Relaxed structures from a DFT study of the Al vacancy on Al-terminated C2/m CuAl(11-1)

They can include metastable forms and reference structures, such as a clean host or a free molecule. Learned potentials proposed many of the starting structures, and made any amorphous part.

A slab (Al41Cu36), relaxed in r2SCAN with the first 30 atoms held:
77
Lattice="11.3421 6.1904 0 -7.6274 6.1904 0 0 0 23" pbc="T T F"
Al -3.763 5.586 6.5
Al 2.561 5.586 6.5
Al 8.884 5.586 6.5
Cu -1.63 4.09 6.608
Cu 4.694 4.09 6.608
Cu 3.389 10.28 6.608
Al 0.588 2.634 6.767
Al -0.717 8.824 6.767
Al 5.607 8.824 6.767
Al 3.333 2.197 7.592
Al 2.029 8.388 7.592
Al 8.352 8.388 7.592
Cu -0.773 0.741 7.75
Cu -2.077 6.932 7.75
Cu 4.246 6.932 7.75
Al -6.267 5.436 7.858
Al 0.056 5.436 7.858
Al 6.38 5.436 7.858
Cu 1.307 1.61 8.928
Cu -0.726 3.126 8.866
Cu 5.598 3.126 8.866
Al -2.507 4.706 8.928
Al 3.816 4.706 8.928
Cu 0.003 7.801 8.928
Cu 6.326 7.801 8.928
Cu 4.293 9.316 8.866
Al 2.512 10.896 8.928
Cu -4.288 6.285 8.989
Cu 2.035 6.285 8.989
Cu 8.358 6.285 8.989
Al 1.24 3.952 10.007
Al -0.048 10.148 10.002
Al 6.274 10.141 10
Cu -2.968 2.495 10.129
Cu 3.338 2.501 10.17
Al -2.007 7.186 10.236
Al 4.299 7.193 10.239
Cu 2.043 8.693 10.165
Al -0.688 0.979 10.265
Al -5.603 6.717 11.11
Al 0.743 6.734 11.138
Al 7.055 6.746 11.127
Cu -3.401 5.241 11.22
Cu 2.918 5.206 11.234
Al -1.218 3.789 11.316
Al 5.121 3.81 11.297
Cu 9.257 5.223 11.254
Al 3.814 10.03 11.274
Cu -3.305 7.63 12.238
Cu 9.302 7.615 12.222
Cu 2.982 7.608 12.254
Cu -1.322 6.135 12.39
Cu 4.992 6.126 12.369
Cu 3.705 12.337 12.498
Al -3.712 3.097 12.631
Cu -5.607 4.64 12.591
Cu 0.691 4.636 12.631
Cu 7.047 4.662 12.615
Al 2.575 3.065 12.725
Al 1.327 9.317 12.747
Al 5.181 8.507 13.35
Al -1.144 8.527 13.397
Al 0.096 2.241 13.497
Cu -5.496 6.983 13.602
Cu 0.821 7.026 13.698
Cu 7.129 6.998 13.681
Cu 4.727 4.027 13.825
Al -3.55 5.502 13.812
Al 2.765 5.523 13.805
Al 9.205 5.616 13.838
Cu 3.449 10.202 13.772
Cu -1.563 4.036 13.866
Al -2.327 1.949 14.79
Al -3.435 7.999 14.784
Al 2.909 8.014 14.808
Al -1.209 6.314 14.927
Al 5.087 6.301 14.906

A slab (Al41Cu36), relaxed in r2SCAN with the first 30 atoms held:
77
Lattice="11.3421 6.1904 0 -7.6274 6.1904 0 0 0 23" pbc="T T F"
Al -3.763 5.586 6.5
Al 2.561 5.586 6.5
Al 8.884 5.586 6.5
Cu -1.63 4.09 6.608
Cu 4.694 4.09 6.608
Cu 3.389 10.28 6.608
Al 0.588 2.634 6.767
Al -0.717 8.824 6.767
Al 5.607 8.824 6.767
Al 3.333 2.197 7.592
Al 2.029 8.388 7.592
Al 8.352 8.388 7.592
Cu -0.773 0.741 7.75
Cu -2.077 6.932 7.75
Cu 4.246 6.932 7.75
Al -6.267 5.436 7.858
Al 0.056 5.436 7.858
Al 6.38 5.436 7.858
Cu 1.307 1.61 8.928
Cu -0.726 3.126 8.866
Cu 5.598 3.126 8.866
Al -2.507 4.706 8.928
Al 3.816 4.706 8.928
Cu 0.003 7.801 8.928
Cu 6.326 7.801 8.928
Cu 4.293 9.316 8.866
Al 2.512 10.896 8.928
Cu -4.288 6.285 8.989
Cu 2.035 6.285 8.989
Cu 8.358 6.285 8.989
Al 1.254 3.944 10.031
Al -0.048 10.135 9.993
Al 6.284 10.146 10
Cu -2.971 2.488 10.148
Cu 2.047 8.682 10.145
Al -0.72 1.009 10.237
Cu 3.351 2.49 10.175
Al 4.302 7.197 10.226
Al -2.067 7.219 10.272
Al 0.744 6.738 11.13
Al -5.578 6.753 11.132
Al 7.075 6.76 11.143
Cu 2.927 5.226 11.231
Cu 9.234 5.228 11.217
Al -1.214 3.808 11.278
Al 5.125 3.8 11.271
Cu -3.423 5.266 11.261
Al 3.813 9.987 11.286
Cu -1.322 6.119 12.328
Cu 5.016 6.141 12.33
Cu 3.031 7.627 12.267
Cu 9.337 7.634 12.277
Cu 3.682 12.3 12.342
Cu -3.284 7.695 12.456
Cu -5.614 4.651 12.631
Al 1.305 9.283 12.636
Al -3.721 3.104 12.672
Al 2.59 3.091 12.664
Cu 7.017 4.628 12.661
Cu 0.676 4.655 12.676
Al 0.172 2.284 13.41
Al 5.214 8.479 13.389
Al -1.133 8.406 13.479
Cu -5.493 6.976 13.626
Cu 4.74 3.96 13.697
Cu 7.173 6.992 13.693
Cu 0.937 7.069 13.672
Cu -1.647 3.896 13.785
Al 2.808 5.493 13.816
Al 9.136 5.498 13.795
Al -3.439 5.614 13.846
Cu 3.457 10.176 13.803
Al -2.106 1.741 14.846
Al -0.729 5.849 14.787
Al 2.998 7.983 14.828
Al -7.481 6.226 14.893
Al 5.172 6.186 14.874

A slab (Al41Cu36), relaxed in r2SCAN with the first 30 atoms held:
77
Lattice="11.3421 6.1904 0 -7.6274 6.1904 0 0 0 23" pbc="T T F"
Al -3.763 5.586 6.5
Al 2.561 5.586 6.5
Al 8.884 5.586 6.5
Cu -1.63 4.09 6.608
Cu 4.694 4.09 6.608
Cu 3.389 10.28 6.608
Al 0.588 2.634 6.767
Al -0.717 8.824 6.767
Al 5.607 8.824 6.767
Al 3.333 2.197 7.592
Al 2.029 8.388 7.592
Al 8.352 8.388 7.592
Cu -0.773 0.741 7.75
Cu -2.077 6.932 7.75
Cu 4.246 6.932 7.75
Al -6.267 5.436 7.858
Al 0.056 5.436 7.858
Al 6.38 5.436 7.858
Cu 1.307 1.61 8.928
Cu -0.726 3.126 8.866
Cu 5.598 3.126 8.866
Al -2.507 4.706 8.928
Al 3.816 4.706 8.928
Cu 0.003 7.801 8.928
Cu 6.326 7.801 8.928
Cu 4.293 9.316 8.866
Al 2.512 10.896 8.928
Cu -4.288 6.285 8.989
Cu 2.035 6.285 8.989
Cu 8.358 6.285 8.989
Al 1.252 3.963 10.003
Al -0.046 10.133 10.01
Al 6.266 10.138 9.995
Cu 2.052 8.686 10.137
Al -0.714 1 10.236
Cu -2.973 2.5 10.156
Cu 3.345 2.496 10.156
Al -2.023 7.188 10.238
Al 4.323 7.18 10.265
Al -5.574 6.726 11.13
Al 7.053 6.737 11.1
Al 0.733 6.765 11.14
Cu -3.407 5.201 11.229
Cu 9.244 5.236 11.235
Al -1.202 3.8 11.299
Al 5.105 3.824 11.269
Cu 2.925 5.236 11.258
Al 3.8 9.987 11.296
Cu -3.343 7.601 12.249
Cu 2.973 7.634 12.236
Cu 9.318 7.629 12.255
Cu -1.334 6.11 12.365
Cu 3.717 12.317 12.352
Cu 7.032 4.628 12.54
Cu 5.004 6.143 12.486
Cu -5.618 4.619 12.624
Cu 0.718 4.662 12.625
Al -3.747 3.047 12.698
Al 2.633 3.122 12.74
Al 1.336 9.37 12.751
Al -1.136 8.492 13.328
Al 0.172 2.325 13.393
Al 5.112 8.448 13.475
Cu -5.496 7.012 13.691
Cu 0.82 7.015 13.679
Cu -1.624 3.971 13.826
Cu 4.757 4.004 13.766
Al -3.553 5.508 13.805
Cu 9.208 5.543 13.758
Al 2.873 5.604 13.849
Cu 3.494 10.187 13.833
Al 7.054 6.707 13.878
Al 0.061 0.049 14.841
Al -2.064 1.716 14.803
Al -3.395 8.002 14.801
Al 2.722 8.121 14.815
Al -1.21 6.265 14.888

A slab (Al41Cu36), relaxed in r2SCAN with the first 30 atoms held:
77
Lattice="11.3421 6.1904 0 -7.6274 6.1904 0 0 0 23" pbc="T T F"
Al -3.763 5.586 6.5
Al 2.561 5.586 6.5
Al 8.884 5.586 6.5
Cu -1.63 4.09 6.608
Cu 4.694 4.09 6.608
Cu 3.389 10.28 6.608
Al 0.588 2.634 6.767
Al -0.717 8.824 6.767
Al 5.607 8.824 6.767
Al 3.333 2.197 7.592
Al 2.029 8.388 7.592
Al 8.352 8.388 7.592
Cu -0.773 0.741 7.75
Cu -2.077 6.932 7.75
Cu 4.246 6.932 7.75
Al -6.267 5.436 7.858
Al 0.056 5.436 7.858
Al 6.38 5.436 7.858
Cu 1.307 1.61 8.928
Cu -0.726 3.126 8.866
Cu 5.598 3.126 8.866
Al -2.507 4.706 8.928
Al 3.816 4.706 8.928
Cu 0.003 7.801 8.928
Cu 6.326 7.801 8.928
Cu 4.293 9.316 8.866
Al 2.512 10.896 8.928
Cu -4.288 6.285 8.989
Cu 2.035 6.285 8.989
Cu 8.358 6.285 8.989
Al 1.258 3.954 9.997
Al -0.051 10.144 9.989
Al 6.261 10.149 10.01
Cu 2.05 8.69 10.135
Al -0.713 1.005 10.234
Cu -2.989 2.509 10.172
Cu 3.337 2.505 10.152
Al -2.013 7.179 10.226
Al 4.324 7.172 10.257
Al -5.602 6.728 11.118
Al 0.749 6.737 11.121
Al 7.047 6.73 11.113
Cu 9.234 5.238 11.218
Al -1.186 3.79 11.292
Al 5.103 3.822 11.276
Cu -3.399 5.188 11.267
Cu 2.941 5.2 11.268
Al 3.805 9.984 11.316
Cu -3.363 7.58 12.184
Cu 2.991 7.624 12.227
Cu 9.327 7.633 12.241
Cu -1.311 6.101 12.344
Cu 3.682 12.323 12.374
Cu 5.003 6.151 12.492
Cu -5.631 4.646 12.647
Cu 0.744 4.647 12.622
Cu 7.026 4.632 12.602
Al 1.309 9.29 12.632
Al -3.746 3.085 12.764
Al 2.677 3.109 12.812
Al -1.147 8.46 13.268
Al 0.156 2.334 13.382
Al 5.114 8.451 13.5
Cu 7.139 6.986 13.613
Cu -5.517 7.027 13.651
Cu 0.79 7.01 13.68
Cu -1.603 4.043 13.817
Al 9.104 5.52 13.803
Al 2.814 5.646 13.823
Al -3.566 5.576 13.872
Cu 3.444 10.231 13.861
Al 4.997 4.243 14.122
Cu -3.221 8.005 14.552
Al -2.13 1.821 14.789
Al 2.666 8.162 14.799
Al 0.106 0.121 14.911
Al -1.267 6.358 14.901

A slab (Al41Cu36), relaxed in r2SCAN with the first 30 atoms held:
77
Lattice="11.3421 6.1904 0 -7.6274 6.1904 0 0 0 23" pbc="T T F"
Al -3.763 5.586 6.5
Al 2.561 5.586 6.5
Al 8.884 5.586 6.5
Cu -1.63 4.09 6.608
Cu 4.694 4.09 6.608
Cu 3.389 10.28 6.608
Al 0.588 2.634 6.767
Al -0.717 8.824 6.767
Al 5.607 8.824 6.767
Al 3.333 2.197 7.592
Al 2.029 8.388 7.592
Al 8.352 8.388 7.592
Cu -0.773 0.741 7.75
Cu -2.077 6.932 7.75
Cu 4.246 6.932 7.75
Al -6.267 5.436 7.858
Al 0.056 5.436 7.858
Al 6.38 5.436 7.858
Cu 1.307 1.61 8.928
Cu -0.726 3.126 8.866
Cu 5.598 3.126 8.866
Al -2.507 4.706 8.928
Al 3.816 4.706 8.928
Cu 0.003 7.801 8.928
Cu 6.326 7.801 8.928
Cu 4.293 9.316 8.866
Al 2.512 10.896 8.928
Cu -4.288 6.285 8.989
Cu 2.035 6.285 8.989
Cu 8.358 6.285 8.989
Al 1.255 3.95 10.008
Al 6.278 10.149 9.985
Al -0.069 10.154 9.994
Cu 3.346 2.509 10.135
Cu 2.03 8.693 10.149
Al -0.727 1.009 10.234
Cu -2.978 2.507 10.167
Al -1.981 7.159 10.25
Al 4.335 7.167 10.253
Al -5.604 6.738 11.114
Al 0.734 6.704 11.103
Cu 2.94 5.216 11.233
Cu 9.242 5.205 11.236
Al 7.056 6.745 11.162
Al -1.192 3.819 11.283
Al 5.097 3.783 11.336
Cu -3.389 5.202 11.261
Al 3.818 10.004 11.27
Cu -3.366 7.567 12.15
Cu 3.005 7.629 12.206
Cu 9.296 7.613 12.253
Cu 3.684 12.328 12.353
Cu -1.306 6.109 12.472
Cu 4.989 6.116 12.48
Cu 0.743 4.633 12.602
Cu 7.018 4.62 12.601
Cu -5.606 4.658 12.605
Al 1.264 9.252 12.69
Al -3.7 3.126 12.767
Al 2.674 3.117 12.77
Al 0.167 2.315 13.34
Al 5.149 8.518 13.333
Al -1.21 8.387 13.401
Cu 0.823 6.988 13.585
Cu -5.515 6.993 13.654
Cu 7.095 7.01 13.738
Cu -1.586 4.004 13.773
Al 9.076 5.532 13.792
Al 2.806 5.577 13.802
Cu 3.411 10.243 13.766
Al -3.448 5.649 13.854
Al 5.083 4.24 14.347
Cu -3.454 8.155 14.484
Al -2.118 1.814 14.806
Al 2.816 8.086 14.764
Al 0.083 0.104 14.89
Al 5.051 6.66 15.243

A slab (Al41Cu36), relaxed in r2SCAN with the first 30 atoms held:
77
Lattice="11.3421 6.1904 0 -7.6274 6.1904 0 0 0 23" pbc="T T F"
Al -3.763 5.586 6.5
Al 2.561 5.586 6.5
Al 8.884 5.586 6.5
Cu -1.63 4.09 6.608
Cu 4.694 4.09 6.608
Cu 3.389 10.28 6.608
Al 0.588 2.634 6.767
Al -0.717 8.824 6.767
Al 5.607 8.824 6.767
Al 3.333 2.197 7.592
Al 2.029 8.388 7.592
Al 8.352 8.388 7.592
Cu -0.773 0.741 7.75
Cu -2.077 6.932 7.75
Cu 4.246 6.932 7.75
Al -6.267 5.436 7.858
Al 0.056 5.436 7.858
Al 6.38 5.436 7.858
Cu 1.307 1.61 8.928
Cu -0.726 3.126 8.866
Cu 5.598 3.126 8.866
Al -2.507 4.706 8.928
Al 3.816 4.706 8.928
Cu 0.003 7.801 8.928
Cu 6.326 7.801 8.928
Cu 4.293 9.316 8.866
Al 2.512 10.896 8.928
Cu -4.288 6.285 8.989
Cu 2.035 6.285 8.989
Cu 8.358 6.285 8.989
Al 1.249 3.956 10.009
Al 6.278 10.145 9.98
Al -0.038 10.153 9.999
Cu -2.953 2.475 10.123
Cu 2.05 8.695 10.131
Cu 3.338 2.495 10.18
Al -2.013 7.197 10.239
Al -0.685 0.98 10.268
Al 4.309 7.181 10.258
Al -5.607 6.694 11.118
Al 0.719 6.736 11.114
Al 7.043 6.719 11.111
Cu -3.41 5.273 11.214
Cu 9.257 5.264 11.249
Al -1.202 3.804 11.306
Al 5.13 3.835 11.272
Cu 2.931 5.217 11.254
Al 3.81 10.026 11.293
Cu 2.924 7.608 12.211
Cu 9.333 7.642 12.25
Cu -3.329 7.635 12.251
Cu -1.336 6.127 12.397
Al -3.723 3.094 12.46
Cu 4.998 6.115 12.454
Cu 3.71 12.334 12.513
Cu 0.722 4.657 12.607
Cu 7.051 4.68 12.604
Cu -5.629 4.608 12.685
Al 1.304 9.339 12.662
Al 2.586 3.115 12.787
Al 5.012 8.367 13.346
Al -1.144 8.541 13.358
Al 0.093 2.258 13.508
Cu -5.499 7.02 13.606
Cu 7.112 7.069 13.622
Cu 0.788 7.012 13.662
Cu 4.728 4.02 13.76
Al -3.54 5.518 13.812
Al 2.864 5.622 13.833
Al 9.173 5.622 13.835
Cu 3.441 10.206 13.823
Cu -1.524 4.06 13.86
Al -2.348 1.978 14.834
Al -3.422 8.034 14.801
Al 2.641 8.143 14.803
Al -1.229 6.355 14.934
Al 6.698 9.525 14.995
